Relaxed structures from a DFT study of Al(acac) adsorbed on Al-terminated θ-CuAl2(001) precovered with 10.9 O per nm²

They can include metastable forms and reference structures, such as a clean host or a free molecule. Learned potentials proposed many of the starting structures, and made any amorphous part.

A slab (Al65C5Cu24H7O18), relaxed in rev-vdW-DF2 with the first 48 atoms held:
119
Lattice="12.0884 0 0 0 12.0884 0 0 0 27.5" pbc="T T F"
Al 3.979 0.957 6
Al 10.023 0.957 6
Al 0.957 2.065 6
Al 7.001 2.065 6
Al 5.088 3.979 6
Al 11.132 3.979 6
Al 2.065 5.088 6
Al 8.11 5.088 6
Al 3.979 7.001 6
Al 10.023 7.001 6
Al 0.957 8.11 6
Al 7.001 8.11 6
Al 5.088 10.023 6
Al 11.132 10.023 6
Al 2.065 11.132 6
Al 8.11 11.132 6
Cu 0 0 7.218
Cu 6.044 0 7.218
Cu 3.022 3.022 7.218
Cu 9.066 3.022 7.218
Cu 0 6.044 7.218
Cu 6.044 6.044 7.218
Cu 3.022 9.066 7.218
Cu 9.066 9.066 7.218
Al 2.065 0.957 8.435
Al 8.11 0.957 8.435
Al 5.088 2.065 8.435
Al 11.132 2.065 8.435
Al 0.957 3.979 8.435
Al 7.001 3.979 8.435
Al 3.979 5.088 8.435
Al 10.023 5.088 8.435
Al 2.065 7.001 8.435
Al 8.11 7.001 8.435
Al 5.088 8.11 8.435
Al 11.132 8.11 8.435
Al 0.957 10.023 8.435
Al 7.001 10.023 8.435
Al 3.979 11.132 8.435
Al 10.023 11.132 8.435
Cu 0 0 9.653
Cu 6.044 0 9.653
Cu 3.022 3.022 9.653
Cu 9.066 3.022 9.653
Cu 0 6.044 9.653
Cu 6.044 6.044 9.653
Cu 3.022 9.066 9.653
Cu 9.066 9.066 9.653
Al 1.987 5.105 10.713
Al 0.876 8.162 10.736
Al 1.008 2.094 10.814
Al 7.062 2.05 10.761
Al 5.12 3.995 10.844
Al 3.946 6.956 10.776
Al 7.006 8.096 10.792
Al 2.087 11.094 10.792
Al 3.978 1.043 10.922
Al 9.976 7.011 10.913
Al 5.038 10.064 10.947
Al 8.06 11.143 10.889
Al 10.184 1.026 11.047
Al 11.089 4.006 10.954
Al 7.979 4.949 10.986
Al 11.024 10.216 11.153
Cu 5.97 0.116 12.04
Cu 3.055 3.293 12.016
Cu 5.948 6.129 11.959
Cu 3.019 8.921 12.018
Cu 12.025 6.1 12.078
Cu 9.132 3.027 12.179
Cu 9.088 9.063 12.169
Cu 0.37 0.124 12.264
Al 7.497 1.58 13.385
Al 1.52 4.729 13.381
Al 1.487 7.533 13.351
Al 9.602 6.023 13.55
Al 1.525 10.4 13.48
Al 1.794 1.887 13.576
Al 6.841 7.564 13.742
Al 6.721 4.662 13.759
Al 4.308 6.276 13.791
O 7.69 9.118 13.83
Al 7.111 10.805 13.753
Al 4.551 3.055 13.917
Al 4.303 9.387 14.035
Al 4.333 12.043 13.971
O 6.405 2.846 14.12
Al 10.896 3.133 14.122
O 2.525 6.174 14.096
Al 10.84 9.045 14.103
O 0.686 3.285 14.202
O 0.597 8.942 14.171
O 8.18 0.115 14.34
O 7.847 6.07 14.292
O 3.051 10.775 14.394
O 3.576 1.554 14.48
O 5.117 7.804 14.515
Al 9.976 0.064 14.557
O 4.967 4.765 14.553
O 5.495 10.694 14.582
O 10.344 7.38 14.72
O 10.384 4.788 14.775
O 10.573 1.624 14.94
O 10.47 10.552 14.899
Al 10.88 6.118 15.84
O 0.521 6.161 16.246
H 2.948 5.428 16.987
H 2.87 7.187 17.005
O 10.197 6.136 17.485
C 1.023 6.226 17.457
C 2.511 6.284 17.527
C 0.218 6.245 18.601
C 10.906 6.201 18.587
H 2.875 6.295 18.56
H 0.713 6.3 19.569
C 10.105 6.225 19.846
H 9.421 7.088 19.829
H 9.474 5.324 19.896
H 10.738 6.278 20.738

A slab (Al65C5Cu24H7O18), relaxed in rev-vdW-DF2 with the first 48 atoms held:
119
Lattice="12.0884 0 0 0 12.0884 0 0 0 27.5" pbc="T T F"
Al 3.979 0.957 6
Al 10.023 0.957 6
Al 0.957 2.065 6
Al 7.001 2.065 6
Al 5.088 3.979 6
Al 11.132 3.979 6
Al 2.065 5.088 6
Al 8.11 5.088 6
Al 3.979 7.001 6
Al 10.023 7.001 6
Al 0.957 8.11 6
Al 7.001 8.11 6
Al 5.088 10.023 6
Al 11.132 10.023 6
Al 2.065 11.132 6
Al 8.11 11.132 6
Cu 0 0 7.218
Cu 6.044 0 7.218
Cu 3.022 3.022 7.218
Cu 9.066 3.022 7.218
Cu 0 6.044 7.218
Cu 6.044 6.044 7.218
Cu 3.022 9.066 7.218
Cu 9.066 9.066 7.218
Al 2.065 0.957 8.435
Al 8.11 0.957 8.435
Al 5.088 2.065 8.435
Al 11.132 2.065 8.435
Al 0.957 3.979 8.435
Al 7.001 3.979 8.435
Al 3.979 5.088 8.435
Al 10.023 5.088 8.435
Al 2.065 7.001 8.435
Al 8.11 7.001 8.435
Al 5.088 8.11 8.435
Al 11.132 8.11 8.435
Al 0.957 10.023 8.435
Al 7.001 10.023 8.435
Al 3.979 11.132 8.435
Al 10.023 11.132 8.435
Cu 0 0 9.653
Cu 6.044 0 9.653
Cu 3.022 3.022 9.653
Cu 9.066 3.022 9.653
Cu 0 6.044 9.653
Cu 6.044 6.044 9.653
Cu 3.022 9.066 9.653
Cu 9.066 9.066 9.653
Al 7.032 2.059 10.741
Al 2.05 5.1 10.708
Al 0.932 8.167 10.716
Al 1.018 2.07 10.822
Al 7.965 4.972 10.843
Al 3.968 7.023 10.812
Al 7.042 8.063 10.819
Al 2.014 11.068 10.822
Al 3.936 0.992 10.909
Al 5.085 3.994 10.879
Al 11.125 3.985 10.938
Al 5.109 10.051 10.892
Al 8.005 11.074 10.903
Al 10.011 0.966 10.959
Al 9.992 6.971 10.955
Al 11.047 10.094 11
Cu 5.946 0.114 12.039
Cu 3.049 3.147 12.026
Cu 5.947 6.104 11.957
Cu 3.121 9.084 12.023
Cu 12.029 0.102 12.11
Cu 9.085 3.039 12.139
Cu 0.03 6.183 12.144
Cu 9.17 9.038 12.184
Al 9.214 5.269 13.217
Al 1.687 4.7 13.339
Al 1.649 7.717 13.305
Al 7.443 1.589 13.355
Al 1.749 10.65 13.622
Al 6.94 7.511 13.706
Al 7.275 10.762 13.694
O 1.138 0.239 13.795
Al 1.934 1.824 13.753
Al 6.593 4.638 13.792
Al 4.358 6.304 13.807
O 7.81 9.053 13.849
Al 11.014 9.372 13.91
Al 4.522 3.041 13.959
Al 11.037 3.18 14.03
O 2.574 6.247 14.025
Al 4.477 9.399 14.05
O 6.366 2.838 14.133
O 0.753 9.178 14.112
Al 4.525 12.055 14.087
O 0.805 3.271 14.195
O 8.217 0.162 14.267
Al 10.026 0.252 14.333
O 7.813 5.942 14.301
O 10.425 4.847 14.546
Al 11.505 6.268 14.492
O 5.232 7.793 14.512
O 3.292 10.76 14.525
O 3.676 1.538 14.604
O 4.902 4.755 14.595
O 5.708 10.677 14.586
O 10.592 10.793 14.79
O 10.552 1.778 14.889
O 10.641 7.817 15.114
O 0.463 6.054 15.945
H 8.324 8.542 16.271
C 10.356 7.927 16.452
H 9.477 9.857 16.477
C 9.241 8.832 16.81
C 0.098 6.389 17.154
C 11.092 7.237 17.401
H 9.059 8.819 17.89
H 1.978 6.088 18.101
H 0.877 4.712 18.21
C 0.922 5.812 18.253
H 10.813 7.402 18.441
H 0.595 6.152 19.242

A slab (Al65C5Cu24H7O18), relaxed in rev-vdW-DF2 with the first 48 atoms held:
119
Lattice="12.0884 0 0 0 12.0884 0 0 0 27.5" pbc="T T F"
Al 3.979 0.957 6
Al 10.023 0.957 6
Al 0.957 2.065 6
Al 7.001 2.065 6
Al 5.088 3.979 6
Al 11.132 3.979 6
Al 2.065 5.088 6
Al 8.11 5.088 6
Al 3.979 7.001 6
Al 10.023 7.001 6
Al 0.957 8.11 6
Al 7.001 8.11 6
Al 5.088 10.023 6
Al 11.132 10.023 6
Al 2.065 11.132 6
Al 8.11 11.132 6
Cu 0 0 7.218
Cu 6.044 0 7.218
Cu 3.022 3.022 7.218
Cu 9.066 3.022 7.218
Cu 0 6.044 7.218
Cu 6.044 6.044 7.218
Cu 3.022 9.066 7.218
Cu 9.066 9.066 7.218
Al 2.065 0.957 8.435
Al 8.11 0.957 8.435
Al 5.088 2.065 8.435
Al 11.132 2.065 8.435
Al 0.957 3.979 8.435
Al 7.001 3.979 8.435
Al 3.979 5.088 8.435
Al 10.023 5.088 8.435
Al 2.065 7.001 8.435
Al 8.11 7.001 8.435
Al 5.088 8.11 8.435
Al 11.132 8.11 8.435
Al 0.957 10.023 8.435
Al 7.001 10.023 8.435
Al 3.979 11.132 8.435
Al 10.023 11.132 8.435
Cu 0 0 9.653
Cu 6.044 0 9.653
Cu 3.022 3.022 9.653
Cu 9.066 3.022 9.653
Cu 0 6.044 9.653
Cu 6.044 6.044 9.653
Cu 3.022 9.066 9.653
Cu 9.066 9.066 9.653
Al 7.037 2.113 10.728
Al 1.983 5.03 10.778
Al 3.932 6.953 10.815
Al 0.943 8.144 10.752
Al 6.991 8.082 10.794
Al 2.079 11.142 10.774
Al 8.095 11.129 10.821
Al 5.064 4.028 10.881
Al 10.012 7.022 10.927
Al 5.064 10.091 10.921
Al 10.153 0.998 10.986
Al 4.029 1.073 10.953
Al 1.041 2.023 10.958
Al 11.075 4.048 10.969
Al 8.012 5.018 11.007
Al 11.038 10.125 11.06
Cu 6.124 0.141 11.963
Cu 5.957 6.119 12.01
Cu 9.124 3.004 12.104
Cu 3.068 3.193 12.138
Cu 0.016 6.125 12.06
Cu 3.089 8.977 12.087
Cu 9.062 9.057 12.148
Cu 0.113 0.037 12.199
Al 1.516 10.462 13.346
Al 7.533 1.648 13.37
Al 1.491 4.673 13.444
Al 1.496 7.542 13.377
Al 4.574 0.016 13.716
Al 7.15 10.835 13.71
Al 6.774 7.621 13.777
O 7.693 9.14 13.79
Al 6.679 4.745 13.891
Al 4.27 6.268 13.891
Al 10.108 0.054 14.115
O 6.484 2.928 14.132
Al 4.59 3.021 14.082
Al 10.612 3.31 14.088
O 0.65 9.008 14.136
O 8.272 0.16 14.229
O 0.399 3.437 14.202
O 2.477 6.183 14.191
Al 10.897 9.063 14.187
O 2.995 11.2 14.245
Al 4.19 9.407 14.338
Al 0.619 1.608 14.361
O 5.495 10.69 14.514
O 7.669 6.19 14.598
O 5.095 7.809 14.579
O 10.872 1.571 14.707
O 4.95 4.773 14.663
O 4.106 1.411 14.779
Al 9.453 6.154 14.765
O 10.493 10.619 14.796
O 10.292 7.612 14.91
O 9.96 4.572 15.07
Al 2.608 0.407 15.567
O 1.512 11.064 16.442
C 3.389 9.625 16.623
H 1.28 7.871 16.749
C 1.974 9.911 16.695
O 3.91 11.938 16.843
H 3.701 8.639 16.979
H -0.001 9.122 16.963
C 4.247 10.717 16.993
C 1.037 8.851 17.185
H 5.955 9.454 17.362
H 6.287 11.225 17.372
C 5.568 10.442 17.643
H 1.156 8.76 18.278
H 5.435 10.461 18.737

A slab (Al65C5Cu24H7O18), relaxed in rev-vdW-DF2 with the first 48 atoms held:
119
Lattice="12.0884 0 0 0 12.0884 0 0 0 27.5" pbc="T T F"
Al 3.979 0.957 6
Al 10.023 0.957 6
Al 0.957 2.065 6
Al 7.001 2.065 6
Al 5.088 3.979 6
Al 11.132 3.979 6
Al 2.065 5.088 6
Al 8.11 5.088 6
Al 3.979 7.001 6
Al 10.023 7.001 6
Al 0.957 8.11 6
Al 7.001 8.11 6
Al 5.088 10.023 6
Al 11.132 10.023 6
Al 2.065 11.132 6
Al 8.11 11.132 6
Cu 0 0 7.218
Cu 6.044 0 7.218
Cu 3.022 3.022 7.218
Cu 9.066 3.022 7.218
Cu 0 6.044 7.218
Cu 6.044 6.044 7.218
Cu 3.022 9.066 7.218
Cu 9.066 9.066 7.218
Al 2.065 0.957 8.435
Al 8.11 0.957 8.435
Al 5.088 2.065 8.435
Al 11.132 2.065 8.435
Al 0.957 3.979 8.435
Al 7.001 3.979 8.435
Al 3.979 5.088 8.435
Al 10.023 5.088 8.435
Al 2.065 7.001 8.435
Al 8.11 7.001 8.435
Al 5.088 8.11 8.435
Al 11.132 8.11 8.435
Al 0.957 10.023 8.435
Al 7.001 10.023 8.435
Al 3.979 11.132 8.435
Al 10.023 11.132 8.435
Cu 0 0 9.653
Cu 6.044 0 9.653
Cu 3.022 3.022 9.653
Cu 9.066 3.022 9.653
Cu 0 6.044 9.653
Cu 6.044 6.044 9.653
Cu 3.022 9.066 9.653
Cu 9.066 9.066 9.653
Al 1.023 2.027 10.825
Al 7.054 2.081 10.76
Al 2.027 5.03 10.781
Al 3.939 7.013 10.85
Al 0.9 8.143 10.754
Al 7.031 8.087 10.806
Al 2.028 11.134 10.764
Al 3.988 1.012 10.924
Al 10.035 0.956 10.907
Al 5.07 4.008 10.89
Al 11.148 3.996 10.903
Al 10.023 7.008 10.927
Al 5.064 10.092 10.913
Al 8.025 11.09 10.892
Al 8.016 4.969 10.959
Al 10.999 10.118 11.079
Cu 5.982 6.116 11.947
Cu 6.009 0.169 12.046
Cu 2.965 9.129 12.049
Cu 12.076 0.065 12.125
Cu 9.228 3.01 12.109
Cu 0.013 6.072 12.101
Cu 3.123 3.077 12.172
Cu 9.118 8.992 12.227
Al 7.632 1.625 13.383
Al 1.575 4.623 13.436
Al 1.544 7.573 13.368
Al 1.45 10.635 13.423
Al 1.513 1.552 13.477
Al 9.751 6.148 13.571
Al 6.96 7.622 13.682
Al 6.882 4.796 13.761
Al 4.383 6.22 13.802
Al 4.503 9.278 13.783
Al 6.975 10.933 13.827
O 7.559 9.266 13.905
Al 4.281 0.213 14.082
O 6.734 3.022 14.092
O 0.653 3.138 14.141
Al 4.857 3.081 14.143
Al 10.861 3.097 14.096
O 2.59 6.18 14.086
O 0.676 9.057 14.145
O 2.446 12.071 14.13
Al 10.91 9.058 14.171
O 7.993 6.188 14.277
O 8.186 0.134 14.363
O 5.221 7.761 14.428
Al 9.996 0.038 14.563
O 5.152 4.828 14.64
O 5.196 10.753 14.559
O 10.404 4.779 14.73
O 10.546 7.37 14.833
O 10.532 1.618 14.971
O 4.473 1.651 15.021
O 10.489 10.541 14.974
Al 10.999 6.005 15.866
O 0.627 5.681 16.221
H 2.591 3.901 16.793
H 3.148 5.573 16.88
C 2.51 4.832 17.383
C 1.093 5.288 17.385
O 10.358 6.007 17.527
H 2.884 4.637 18.394
C 0.304 5.277 18.541
C 11.041 5.64 18.584
H 0.773 4.96 19.471
H 9.406 4.944 19.757
C 10.263 5.629 19.857
H 9.845 6.631 20.039
H 10.874 5.326 20.714

A slab (Al64Cu24O16), relaxed in rev-vdW-DF2 with the first 48 atoms held:
104
Lattice="12.0884 0 0 0 12.0884 0 0 0 27.5" pbc="T T F"
Al 3.979 0.957 6
Al 10.023 0.957 6
Al 0.957 2.065 6
Al 7.001 2.065 6
Al 5.088 3.979 6
Al 11.132 3.979 6
Al 2.065 5.088 6
Al 8.11 5.088 6
Al 3.979 7.001 6
Al 10.023 7.001 6
Al 0.957 8.11 6
Al 7.001 8.11 6
Al 5.088 10.023 6
Al 11.132 10.023 6
Al 2.065 11.132 6
Al 8.11 11.132 6
Cu 0 0 7.218
Cu 6.044 0 7.218
Cu 3.022 3.022 7.218
Cu 9.066 3.022 7.218
Cu 0 6.044 7.218
Cu 6.044 6.044 7.218
Cu 3.022 9.066 7.218
Cu 9.066 9.066 7.218
Al 2.065 0.957 8.435
Al 8.11 0.957 8.435
Al 5.088 2.065 8.435
Al 11.132 2.065 8.435
Al 0.957 3.979 8.435
Al 7.001 3.979 8.435
Al 3.979 5.088 8.435
Al 10.023 5.088 8.435
Al 2.065 7.001 8.435
Al 8.11 7.001 8.435
Al 5.088 8.11 8.435
Al 11.132 8.11 8.435
Al 0.957 10.023 8.435
Al 7.001 10.023 8.435
Al 3.979 11.132 8.435
Al 10.023 11.132 8.435
Cu 0 0 9.653
Cu 6.044 0 9.653
Cu 3.022 3.022 9.653
Cu 9.066 3.022 9.653
Cu 0 6.044 9.653
Cu 6.044 6.044 9.653
Cu 3.022 9.066 9.653
Cu 9.066 9.066 9.653
Al 1.986 5.119 10.722
Al 0.88 8.165 10.74
Al 0.979 2.136 10.799
Al 7.047 2.053 10.764
Al 3.974 6.959 10.81
Al 7.004 8.086 10.798
Al 2.092 11.088 10.786
Al 3.965 1.052 10.921
Al 5.114 4.004 10.854
Al 9.98 7.018 10.904
Al 5.032 10.057 10.945
Al 8.047 11.153 10.891
Al 10.184 1.023 11.015
Al 11.016 4.066 11.022
Al 8.014 4.959 11.039
Al 11.008 10.239 11.161
Cu 5.945 0.115 12.042
Cu 3.028 3.307 12.018
Cu 5.997 6.115 12.001
Cu 3.002 8.913 12.027
Cu 12.06 6.128 12.059
Cu 0.4 0.148 12.233
Cu 9.095 2.936 12.168
Cu 9.041 9.094 12.152
Al 7.437 1.587 13.414
Al 1.464 4.739 13.414
Al 1.443 7.549 13.386
Al 1.507 10.428 13.476
Al 1.78 1.885 13.584
Al 4.24 6.295 13.824
Al 6.802 7.558 13.818
O 7.652 9.115 13.8
Al 7.069 10.801 13.758
Al 4.5 3.065 13.934
Al 6.659 4.681 13.866
Al 4.314 12.048 13.98
Al 4.259 9.392 14.062
O 6.351 2.857 14.153
O 0.686 3.267 14.223
O 2.456 6.186 14.155
O 0.598 8.982 14.189
Al 10.861 9.064 14.239
Al 10.908 3.112 14.268
O 8.108 0.117 14.381
O 3.026 10.791 14.392
O 3.542 1.553 14.474
O 5.072 7.812 14.531
Al 9.883 0.07 14.641
O 4.894 4.775 14.561
O 7.7 6.074 14.596
O 5.462 10.689 14.589
Al 9.504 6.05 14.677
O 10.208 7.577 14.8
O 10.218 4.546 14.938
O 10.45 10.592 14.907
O 10.601 1.561 14.965
